Relaxed structures from a DFT study of interstitial H near the interface of amorphous Al2O3 on amorphous InGaZnO4

They can include metastable forms and reference structures, such as a clean host or a free molecule. Learned potentials proposed many of the starting structures, and made any amorphous part.

A periodic cell (Al52Ga20HIn20O158Zn20, charge -1), relaxed in r2SCAN:
271
Lattice="11 0 0 0 11 0 0 0 25.6374" pbc="T T T"
O 7.598 9.459 0.23
O 0.298 9.904 0.232
Ga 8.278 3.666 0.301
In 2.564 3.916 0.48
Zn 6.878 0.211 0.602
O 5.715 7.149 0.64
Zn 3.587 0.512 0.678
Ga 5.683 5.245 1.039
O 8.966 5.247 1.048
O 5.884 3.161 1.149
In 10.942 6.114 1.075
In 3.562 7.478 1.083
O 1.393 7.698 1.092
In 9.441 9.072 1.072
O 3.836 5.356 1.269
O 3.379 9.754 1.53
O 3.092 2.184 1.612
O 9.096 2.59 1.582
Zn 10.998 2.867 1.686
O 0.422 0.933 1.772
Zn 1.515 9.623 1.826
O 5.718 0.234 2.198
O 0.932 4.489 2.152
O 9.784 7.461 2.432
Ga 5.831 2.029 2.551
O 8.924 10.434 2.647
O 6.407 5.444 2.801
Zn 8.524 5.527 2.923
O 4.338 7.692 3.062
Ga 10.495 0.22 3.195
Ga 2.883 2.002 3.418
In 4.392 9.866 3.404
Zn 8.883 2.675 3.505
O 0.584 9.681 3.567
O 1.314 6.766 3.716
O 7.195 1.889 3.776
Ga 10.914 7.923 3.829
O 4.647 2.626 3.871
Ga 1.448 4.902 3.923
Zn 5.065 4.623 4.014
O 2.998 0.317 4.082
In 6.153 7.263 4.061
O 1.675 3.013 4.308
O 9.448 4.315 4.289
In 7.56 10.843 4.34
O 6.155 9.316 4.438
Zn 3.078 7.116 4.491
O 10.15 1.383 4.571
O 3.298 5.16 4.595
O 8.046 6.568 4.673
H 8.871 7.102 4.879
Zn 1.827 10.147 5.108
O 3.241 8.855 5.251
Ga 5.69 2.344 5.523
Zn 0.055 3.011 5.537
O 6.28 4.106 5.503
O 10.223 7.755 5.475
O 0.839 4.922 5.814
O 8.861 10.124 5.822
O 6.604 0.865 6.012
In 8.357 4.735 6.03
O 5.314 6.768 5.97
In 2.744 4.059 6.385
O 4.104 2.353 6.577
Zn 0.154 6.491 6.694
In 9.917 0.628 6.78
In 4.641 8.524 6.81
O 0.935 10.691 6.753
O 9.617 2.778 7.018
In 8.764 8.384 6.979
Zn 2.698 0.96 7.12
O 1.4 2.549 7.131
Zn 5.666 5.382 7.34
O 9.251 6.297 7.396
O 4.264 10.532 7.38
O 1.525 7.58 7.581
O 6.809 8.841 7.754
O 7.348 4.417 7.854
In 6.406 10.972 7.857
O 3.99 4.558 8.022
Ga 0.887 9.262 7.966
O 8.447 0.45 8.401
Ga 4.354 2.759 8.536
In 8.062 2.602 8.612
O 10.129 8.983 8.583
O 6.024 1.947 8.696
In 0.215 3.189 8.766
O 4.193 8.306 8.92
O 3.264 1.264 9.091
Zn 8.377 5.592 9.063
Ga 3.825 10.186 9.222
O 5.976 6.141 9.281
Zn 2.335 7.351 9.332
O 10.868 1.182 9.385
O 1.96 9.816 9.383
O 9.421 3.93 9.68
In 6.272 8.195 9.738
Zn 1.582 0.628 9.989
O 1.675 3.967 10.016
O 5.57 10.44 9.984
Ga 10.022 7.94 10.168
Ga 4.739 5.293 10.331
O 8.306 7.166 10.262
In 9.351 0.195 10.419
O 4.53 3.431 10.402
O 0.51 6.938 10.406
Zn 5.955 1.477 10.623
O 7.917 1.74 10.707
O 3.236 6.4 10.725
Ga 2.845 3.044 11.183
O 9.808 9.391 11.35
O 2.124 1.427 11.635
In 1.196 5.374 11.635
In 9.169 3.066 11.702
O 3.398 9.332 11.817
O 5.429 5.928 12.031
Zn 7.509 6.376 11.991
Ga 4.199 7.506 11.972
O 5.897 8.465 12.008
O 5.125 1.262 12.315
O 10.984 3.68 12.301
Zn 5.036 10.344 12.252
O 8.109 4.653 12.475
O 10.062 1.044 12.556
O 2.803 4.236 12.567
Ga 0.884 1.268 12.952
Ga 9.805 8.941 13.142
O 8.303 7.783 13.281
Ga 2.279 9.116 13.28
Zn 4.347 4.893 13.416
O 3.231 7.333 13.504
O 0.546 8.281 13.455
Ga 5.919 2.042 13.726
O 0.561 5.629 13.682
O 7.777 2.211 13.794
Ga 6.678 8.474 13.799
O 1.501 10.761 13.839
O 5.861 3.853 14.054
Al 0.061 4.001 14.096
Al 7.731 4.086 14.094
O 6.27 10.231 14.066
O 0.853 2.418 14.35
O 9.516 9.98 14.622
Al 0.641 7.002 14.687
In 9.306 1.094 14.755
O 9.422 3.814 14.863
O 7.455 5.595 15.077
O 3.093 9.246 15.081
O 5.715 7.617 15.234
O 4.111 5.701 15.345
Al 3.632 7.521 15.312
O 5.324 1.463 15.416
Al 1.916 10.462 15.569
O 10.208 7.27 15.663
Al 6.193 10.941 15.676
O 3.056 3.389 15.802
Al 5.807 5.702 15.831
O 1.974 6.786 15.774
O 0.672 4.256 16.046
Al 1.389 2.505 16.074
Al 2.453 5.047 16.068
Al 8.64 6.518 16.062
Al 9.823 9.014 16.116
O 7.835 0.325 16.225
O 2.237 0.986 16.297
Al 4.583 2.774 16.417
O 8.166 8.27 16.355
O 0.486 9.686 16.356
O 10.509 1.874 16.505
Al 9.791 3.575 16.675
O 5.718 4.12 16.798
O 5.527 9.761 16.793
Al 6.495 8.224 16.933
O 8.054 2.83 17.245
O 8.925 5.162 17.204
O 3.958 7.676 17.288
O 6.639 6.398 17.379
Al 7.263 4.351 17.624
O 2.744 10.183 17.737
Al 7.886 1.169 17.772
O 2.519 5.202 17.844
Al 4.191 9.318 17.848
O 4.274 1.952 17.933
O 1.532 2.583 18.044
Al 2.628 1.054 18.138
Al 1.009 9.599 18.059
Al 2.721 6.877 18.31
O 10.316 3.525 18.491
O 1.366 7.959 18.544
O 10.169 9.107 18.497
O 6.47 0.543 18.634
Al 10.87 1.793 18.617
Al 1.149 4.306 18.634
O 6.735 8.509 18.711
O 0.85 0.21 18.815
O 9.303 0.829 18.761
O 0.118 5.759 18.868
Al 9.455 5.062 19.198
Al 7.2 6.8 19.151
O 7.468 4.758 19.333
O 8.941 6.853 19.325
Al 10.695 7.45 19.253
Al 5.106 1.525 19.465
O 4.55 9.35 19.633
Al 9.477 10.305 19.633
Al 6.374 9.978 19.784
O 3.319 0.903 19.892
O 3.449 6.744 19.926
O 1.869 4.241 20.333
O 5.943 6.395 20.346
O 0.437 1.92 20.427
O 5.994 2.808 20.428
O 7.992 10.171 20.491
Al 0.972 0.204 20.699
Al 4.837 7.767 20.734
Al 6.155 4.627 20.777
O 2.061 9.754 20.826
O 5.561 0.361 20.865
O 9.777 4.71 20.921
Al 3.742 10.477 20.93
Al 2.946 5.474 21.038
O 0.109 7.482 20.982
O 10.445 10.364 21.063
O 6.197 8.783 21.45
Al 1.295 2.99 21.464
O 4.373 4.568 21.606
Al 6.602 1.662 21.797
Al 0.054 5.782 21.797
Al 1.667 8.173 21.761
O 3.611 8.232 22
O 1.82 6.273 22.139
Al 7.596 9.608 22.119
O 8.274 2.325 22.215
O 7.199 4.848 22.28
Al 8.885 4.185 22.373
O 1.007 0.477 22.509
O 2.693 2.455 22.485
O 0.421 3.954 22.622
O 3.857 10.917 22.734
Al 4.143 3.374 22.898
Al 10.616 10.241 22.858
O 6.986 0.093 22.981
O 9.063 9.066 22.965
O 5.618 2.417 23.089
O 9.777 5.933 23.063
Al 2.471 0.853 23.303
O 0.781 8.867 23.255
O 5.034 6.413 23.564
Al 4.156 7.883 23.625
Al 6.587 5.738 23.697
Al 9.277 7.455 23.743
Al 5.345 10.796 23.698
Al 8.716 1.701 23.837
O 10.008 0.513 24.163
O 9.312 3.513 24.175
O 7.584 7.146 24.184
O 5.381 9.099 24.234
Al 0.096 3.89 24.321
O 4.058 3.465 24.663
O 2.836 8.02 24.739
O 2.157 0.535 24.962
Al 5.713 2.632 24.986
Al 1.06 8.39 24.994
O 7.505 1.918 25.136
O 6.679 4.561 25.058
O 5.183 0.804 25.15
O 1.005 5.119 25.159
O 10.281 7.661 25.184
Al 6.574 8.201 25.207
O 0.57 2.553 25.361
Al 0.457 0.728 25.529

A periodic cell (Al52Ga20HIn20O158Zn20, charge -1), relaxed in r2SCAN:
271
Lattice="11 0 0 0 11 0 0 0 25.6374" pbc="T T T"
O 0.321 9.88 0.172
Ga 8.307 3.723 0.297
O 7.597 9.48 0.254
In 2.568 3.92 0.49
Zn 6.844 0.233 0.627
O 5.716 7.174 0.649
Zn 3.521 0.541 0.683
In 9.488 9.014 0.914
Ga 5.693 5.267 1.046
O 5.807 3.18 1.143
O 8.977 5.305 1.066
In 10.967 6.097 1.137
In 3.576 7.481 1.086
O 1.394 7.684 1.078
O 3.843 5.363 1.28
O 9.071 2.617 1.583
Zn 10.98 2.869 1.644
O 3.355 9.794 1.555
O 0.335 0.917 1.698
O 3.049 2.182 1.655
Zn 1.48 9.577 1.816
O 0.942 4.455 2.153
O 5.856 0.256 2.369
O 9.72 7.546 2.477
Ga 5.794 2.111 2.576
O 8.926 10.339 2.652
O 6.394 5.493 2.807
Zn 8.477 5.794 2.94
O 4.261 7.689 3.088
Ga 10.531 0.275 3.189
H 8.92 9.62 3.315
Ga 2.821 2.027 3.47
Zn 8.884 2.848 3.504
O 0.512 9.687 3.523
In 4.215 9.855 3.486
O 1.178 6.722 3.687
O 7.172 2.096 3.795
O 4.583 2.661 3.897
Ga 10.822 7.912 3.949
Zn 4.969 4.696 3.958
Ga 1.352 4.868 3.968
O 2.866 0.343 4.148
In 6.067 7.3 4.141
O 9.385 4.533 4.23
In 7.195 0.018 4.294
O 1.552 2.995 4.321
O 10.108 1.461 4.487
Zn 2.957 7.098 4.486
O 3.203 5.148 4.605
O 5.92 9.38 4.607
O 7.966 6.893 4.838
O 3.076 8.84 5.248
Zn 1.667 10.127 5.156
O 8.716 10.101 5.41
O 6.169 4.266 5.486
Ga 5.624 2.51 5.569
Zn 0.107 3.01 5.692
O 10.583 8.127 5.717
O 0.816 4.96 5.889
In 8.266 4.985 5.922
O 6.547 1.026 6.033
O 5.122 6.777 5.993
In 9.777 0.548 6.498
In 2.744 4.19 6.515
In 8.565 8.252 6.484
O 4.083 2.454 6.647
Zn 0.174 6.558 6.781
In 4.539 8.568 6.787
O 0.82 10.766 6.781
O 9.699 2.647 7.023
Zn 2.678 1.017 7.159
O 1.46 2.614 7.216
Zn 5.66 5.425 7.341
O 4.193 10.581 7.338
O 9.261 6.369 7.356
O 6.804 8.852 7.636
O 1.524 7.642 7.679
O 7.391 4.429 7.755
In 6.348 10.974 7.797
Ga 0.792 9.305 7.969
O 4.024 4.607 8.134
O 8.427 0.433 8.154
In 8.09 2.593 8.509
Ga 4.38 2.768 8.614
O 6.06 1.96 8.714
O 10.079 9.131 8.717
In 0.217 3.124 8.848
O 4.218 8.363 8.92
Zn 8.407 5.586 9.012
O 3.285 1.252 9.151
O 6.005 6.158 9.244
Ga 3.831 10.235 9.213
Zn 2.332 7.507 9.42
O 1.959 9.829 9.371
O 9.385 3.885 9.644
O 10.898 1.225 9.672
In 6.315 8.209 9.666
O 5.638 10.436 9.883
O 1.719 3.962 10.009
In 9.353 10.923 10.017
Zn 1.616 0.575 10.142
Ga 10.009 7.936 10.196
Ga 4.723 5.318 10.27
O 8.314 7.134 10.253
O 4.556 3.452 10.437
O 0.513 6.965 10.439
Zn 6.088 1.352 10.616
O 8.046 1.515 10.602
O 3.254 6.451 10.721
Ga 2.874 3.051 11.205
O 9.794 9.395 11.386
In 1.244 5.398 11.613
O 2.184 1.446 11.738
In 9.196 2.869 11.671
O 3.404 9.365 11.837
O 5.465 5.943 11.984
Zn 7.545 6.283 11.961
Ga 4.244 7.528 11.963
O 5.915 8.502 11.98
O 10.964 3.722 12.175
O 5.204 1.248 12.291
O 8.148 4.538 12.42
Zn 5.033 10.343 12.355
O 2.832 4.283 12.55
O 10.129 1.147 12.825
Ga 0.957 1.304 13.08
Ga 9.814 8.924 13.162
O 8.323 7.727 13.261
Ga 2.297 9.114 13.31
Zn 4.382 4.929 13.389
O 3.28 7.338 13.5
O 0.572 8.264 13.47
Ga 5.929 2.061 13.725
O 0.617 5.592 13.714
O 7.779 2.2 13.841
Ga 6.709 8.441 13.77
Al 0.013 3.985 13.922
O 1.536 10.763 13.903
O 5.878 3.872 14.035
Al 7.774 4.062 14.072
O 6.283 10.197 14.069
O 1.007 2.605 14.362
Al 0.67 6.979 14.702
O 9.51 9.919 14.659
In 9.307 1.047 14.804
O 9.49 3.851 14.855
O 7.489 5.569 15.058
O 3.133 9.235 15.095
O 5.746 7.601 15.22
O 4.144 5.695 15.347
Al 3.677 7.511 15.312
O 5.323 1.445 15.402
Al 1.963 10.444 15.627
O 10.239 7.234 15.678
Al 6.201 10.925 15.668
Al 5.841 5.663 15.816
O 2.011 6.779 15.781
O 3.082 3.398 15.857
Al 1.413 2.528 16.115
Al 2.509 5.056 16.113
Al 8.667 6.482 16.058
Al 9.847 8.972 16.149
O 7.835 0.291 16.241
O 2.258 0.996 16.307
Al 4.601 2.75 16.431
O 0.718 4.263 16.389
O 8.19 8.223 16.375
O 0.514 9.658 16.37
O 10.546 1.866 16.461
Al 9.85 3.572 16.678
O 5.749 4.085 16.785
O 5.55 9.749 16.794
Al 6.51 8.198 16.925
O 8.078 2.795 17.228
O 8.929 5.132 17.209
O 3.994 7.677 17.296
O 6.64 6.372 17.373
Al 7.286 4.307 17.62
O 2.759 10.171 17.721
Al 7.902 1.146 17.779
O 4.301 1.922 17.945
O 2.617 5.217 17.885
Al 4.219 9.318 17.851
O 1.549 2.53 18.104
Al 1.023 9.576 18.071
Al 2.647 1.041 18.153
Al 2.764 6.888 18.328
O 10.294 3.478 18.519
Al 1.134 4.316 18.474
O 10.171 9.072 18.48
O 1.387 7.943 18.563
O 6.49 0.524 18.655
Al 10.891 1.777 18.668
O 6.748 8.489 18.711
O 0.858 0.173 18.842
O 9.326 0.796 18.755
O 0.104 5.746 18.822
Al 7.205 6.773 19.138
Al 9.463 5.029 19.194
Al 10.697 7.418 19.24
O 7.465 4.724 19.331
O 8.941 6.824 19.339
Al 5.121 1.497 19.48
O 4.571 9.34 19.638
Al 9.491 10.273 19.627
Al 6.395 9.958 19.785
O 3.343 0.871 19.904
O 3.466 6.762 19.953
O 1.833 4.261 20.289
O 5.956 6.378 20.347
O 5.995 2.788 20.447
O 0.431 1.877 20.468
O 8.009 10.156 20.501
Al 0.978 0.168 20.715
Al 4.86 7.753 20.743
Al 6.159 4.611 20.771
O 2.076 9.729 20.83
O 5.582 0.337 20.887
O 9.784 4.681 20.917
Al 3.76 10.445 20.947
Al 2.943 5.451 21.006
O 0.122 7.444 20.969
O 10.456 10.313 21.062
Al 1.298 3.009 21.422
O 6.218 8.762 21.464
O 4.37 4.552 21.597
Al 1.685 8.14 21.741
Al 6.603 1.649 21.806
Al 0.078 5.746 21.776
O 3.637 8.251 22.007
O 1.845 6.26 22.136
Al 7.603 9.605 22.129
O 8.269 2.32 22.228
O 7.197 4.836 22.287
Al 8.884 4.176 22.366
O 1.005 0.419 22.531
O 2.684 2.441 22.457
O 0.447 3.958 22.616
O 3.866 10.918 22.752
Al 4.133 3.357 22.887
Al 10.623 10.201 22.853
O 7.003 0.089 23.009
O 9.784 5.902 23.044
O 9.069 9.052 22.981
O 5.602 2.381 23.107
O 0.787 8.816 23.236
Al 2.469 0.851 23.288
O 5.05 6.418 23.575
Al 4.18 7.891 23.624
Al 6.599 5.738 23.699
Al 9.29 7.422 23.712
Al 5.351 10.813 23.719
Al 8.697 1.695 23.851
O 9.991 0.499 24.167
O 9.315 3.516 24.18
O 7.601 7.146 24.199
O 5.397 9.11 24.241
Al 0.104 3.906 24.309
O 4.044 3.457 24.654
O 2.866 8.022 24.748
O 2.149 0.55 24.95
Al 5.702 2.635 24.997
Al 1.089 8.346 24.961
O 6.693 4.575 25.077
O 5.174 0.791 25.207
O 7.488 1.93 25.152
O 1.007 5.124 25.175
O 10.31 7.606 25.151
Al 6.584 8.211 25.21
O 0.564 2.554 25.336
Al 0.435 0.726 25.472

A periodic cell (Al52Ga20HIn20O158Zn20, charge +1), relaxed in HSE06:
271
Lattice="11 0 0 0 11 0 0 0 25.6374" pbc="T T T"
Ga 8.285 3.699 0.237
O 0.24 9.906 0.242
O 7.575 9.444 0.261
In 2.576 3.935 0.472
Zn 6.831 0.194 0.573
Zn 3.569 0.543 0.642
O 5.695 7.171 0.634
O 8.999 5.308 0.925
Ga 5.66 5.289 1.041
In 3.562 7.512 1.041
In 10.968 6.117 1.104
O 1.372 7.708 1.103
In 9.4 9.046 1.108
O 5.873 3.231 1.177
O 3.818 5.391 1.285
O 3.355 9.781 1.523
O 3.062 2.208 1.608
O 9.033 2.73 1.648
Zn 10.954 2.869 1.609
O 0.372 0.948 1.732
Zn 1.489 9.665 1.786
O 5.681 0.306 2.167
O 0.882 4.457 2.187
Ga 5.87 2.069 2.55
O 9.655 7.459 2.58
Zn 8.423 5.516 2.73
O 8.892 10.455 2.654
O 6.404 5.582 2.86
O 4.322 7.729 3.037
Ga 10.454 0.264 3.152
Ga 2.925 1.999 3.404
In 4.391 9.909 3.353
O 0.52 9.698 3.506
Zn 8.876 2.759 3.578
O 1.196 6.698 3.672
O 7.19 1.906 3.829
O 4.674 2.644 3.873
Ga 1.42 4.848 3.934
Ga 10.887 7.942 3.896
Zn 5.069 4.631 4.021
O 3.001 0.318 4.081
O 9.204 4.545 4.234
In 6.02 7.335 4.215
Zn 2.973 7.112 4.293
O 6.169 9.381 4.279
O 1.74 2.982 4.354
In 7.584 10.859 4.36
O 10.152 1.446 4.524
H 8.62 7.165 4.51
O 3.28 5.169 4.567
Zn 1.746 10.152 5.021
O 7.907 6.992 5.137
O 3.1 8.809 5.163
Ga 5.748 2.334 5.515
O 6.267 4.133 5.532
Zn 0.172 2.843 5.631
O 10.604 7.978 5.67
O 0.849 4.844 5.818
O 8.891 10.121 5.815
O 6.643 0.847 6.044
In 8.319 4.886 6.031
O 5.19 6.823 6.097
In 2.8 3.973 6.317
O 4.153 2.275 6.553
Zn 0.334 6.48 6.682
O 0.962 10.678 6.737
In 9.926 0.519 6.904
In 8.828 8.281 6.861
In 4.004 8.276 6.95
Zn 2.79 0.881 7.106
O 9.712 2.63 7.067
O 1.491 2.498 7.167
Zn 5.654 5.38 7.411
O 9.432 6.223 7.373
O 4.239 10.363 7.353
O 1.822 7.606 7.579
O 7.43 4.434 7.847
In 6.437 10.824 7.807
O 3.989 4.473 7.947
O 7.069 8.796 7.887
Ga 0.938 9.22 7.898
O 8.456 0.414 8.444
Ga 4.395 2.713 8.526
O 10.223 8.879 8.502
In 8.068 2.564 8.585
O 6.059 1.897 8.662
In 0.26 3.069 8.784
O 3.332 1.167 9.086
Zn 8.568 5.528 9.052
O 4.23 8.288 9.055
Ga 3.899 10.183 9.233
O 10.94 1.034 9.29
O 5.927 6.093 9.312
O 2.002 9.736 9.359
Zn 2.288 7.509 9.556
O 9.477 3.827 9.657
In 6.311 8.127 9.71
O 5.668 10.403 9.897
Zn 1.642 0.54 10.009
O 1.652 3.922 10.023
Ga 10.021 7.939 10.129
O 8.355 7.083 10.235
O 4.502 3.422 10.363
Ga 4.725 5.276 10.413
O 0.506 6.935 10.413
In 9.41 0.233 10.453
Zn 6.027 1.35 10.582
O 7.958 1.737 10.685
O 3.224 6.386 10.794
Ga 2.848 3.026 11.18
O 9.763 9.38 11.295
O 2.122 1.412 11.622
In 1.202 5.345 11.644
In 9.166 3.047 11.736
O 3.406 9.339 11.847
Zn 7.527 6.367 12.007
Ga 4.221 7.501 12.009
O 5.913 8.449 11.983
O 5.432 5.918 12.069
O 5.205 1.228 12.285
O 10.965 3.698 12.309
O 10.113 1.025 12.419
Zn 5.016 10.325 12.373
O 2.824 4.217 12.549
O 8.105 4.635 12.465
Ga 0.895 1.244 12.959
Ga 9.804 8.952 13.108
O 8.3 7.808 13.246
Ga 2.281 9.111 13.315
O 0.531 8.284 13.434
Zn 4.346 4.863 13.463
O 3.235 7.353 13.523
Ga 5.963 2.018 13.714
O 0.573 5.628 13.663
O 7.83 2.193 13.77
Ga 6.683 8.461 13.813
O 1.504 10.754 13.861
O 5.887 3.818 14.033
Al 0.049 4.01 14.11
Al 7.732 4.096 14.098
O 6.245 10.212 14.085
O 0.799 2.398 14.344
O 9.509 10.015 14.574
Al 0.626 6.998 14.672
In 9.292 1.109 14.832
O 9.407 3.835 14.87
O 7.441 5.613 15.062
O 3.078 9.244 15.099
O 5.715 7.625 15.238
O 4.112 5.704 15.347
Al 3.616 7.519 15.334
O 5.328 1.467 15.396
O 10.175 7.274 15.618
Al 1.909 10.455 15.614
Al 6.172 10.941 15.696
O 3.047 3.395 15.788
Al 5.806 5.725 15.85
O 1.956 6.779 15.76
O 0.664 4.256 16.015
Al 1.373 2.513 16.07
Al 2.439 5.048 16.073
Al 8.613 6.525 16.077
Al 9.806 9.017 16.053
O 7.815 0.327 16.238
O 2.217 1 16.296
O 8.158 8.294 16.34
Al 4.577 2.78 16.409
O 0.445 9.692 16.361
O 10.483 1.886 16.497
Al 9.777 3.587 16.686
O 5.719 4.13 16.788
O 5.506 9.762 16.805
Al 6.493 8.242 16.946
O 8.045 2.831 17.25
O 8.912 5.165 17.204
O 3.938 7.673 17.288
O 6.653 6.417 17.371
Al 7.257 4.349 17.631
O 2.708 10.18 17.701
Al 7.874 1.174 17.791
O 2.494 5.209 17.843
Al 4.16 9.319 17.848
O 4.262 1.954 17.919
O 1.512 2.593 18.039
Al 2.609 1.062 18.134
Al 0.968 9.6 18.073
Al 2.703 6.879 18.319
O 10.307 3.536 18.495
O 1.353 7.962 18.549
O 10.171 9.112 18.547
O 6.455 0.553 18.642
Al 10.863 1.804 18.639
Al 1.139 4.312 18.653
O 6.719 8.513 18.72
O 0.843 0.222 18.822
O 9.298 0.836 18.765
O 0.11 5.762 18.895
Al 9.445 5.073 19.211
Al 7.193 6.805 19.158
O 7.449 4.771 19.335
O 8.932 6.855 19.32
Al 10.684 7.457 19.27
Al 5.085 1.53 19.459
O 4.53 9.362 19.628
Al 9.463 10.316 19.645
Al 6.356 9.987 19.792
O 3.317 0.9 19.874
O 3.443 6.749 19.927
O 1.876 4.247 20.339
O 0.439 1.932 20.436
O 5.959 2.828 20.426
O 5.935 6.411 20.354
O 7.974 10.179 20.492
Al 0.948 0.212 20.71
Al 4.824 7.782 20.729
Al 6.132 4.644 20.782
O 2.038 9.767 20.839
O 5.55 0.379 20.875
O 9.755 4.725 20.937
Al 3.722 10.481 20.927
Al 2.936 5.491 21.048
O 0.088 7.49 20.998
O 10.419 10.385 21.077
Al 1.295 3.005 21.469
O 6.173 8.812 21.455
O 4.36 4.591 21.633
Al 6.578 1.691 21.779
Al 0.041 5.793 21.805
Al 1.643 8.18 21.763
O 3.593 8.249 21.994
O 1.807 6.292 22.139
Al 7.585 9.624 22.118
O 8.244 2.345 22.203
O 7.176 4.863 22.288
Al 8.855 4.191 22.37
O 0.98 0.478 22.522
O 2.68 2.459 22.501
O 0.431 3.983 22.621
O 3.839 10.93 22.732
Al 4.13 3.377 22.901
Al 10.588 10.241 22.858
O 7.001 0.122 22.992
O 9.041 9.07 22.976
O 5.605 2.423 23.096
O 9.786 5.943 23.093
Al 2.447 0.853 23.299
O 0.744 8.863 23.268
O 5.026 6.468 23.599
Al 4.137 7.929 23.619
Al 6.567 5.764 23.693
Al 5.339 10.837 23.671
Al 8.663 1.683 23.81
Al 9.271 7.463 23.759
O 9.968 0.514 24.157
O 9.295 3.516 24.154
O 7.574 7.159 24.184
O 5.365 9.143 24.238
Al 0.078 3.91 24.306
O 4.058 3.487 24.669
O 2.814 8.052 24.747
O 2.12 0.531 24.958
Al 5.71 2.666 24.989
Al 1.024 8.405 24.999
O 5.176 0.833 25.14
O 7.496 1.951 25.15
O 6.664 4.592 25.067
O 1.006 5.095 25.201
O 10.249 7.667 25.234
Al 6.551 8.211 25.184
O 0.521 2.55 25.331
Al 0.409 0.729 25.485
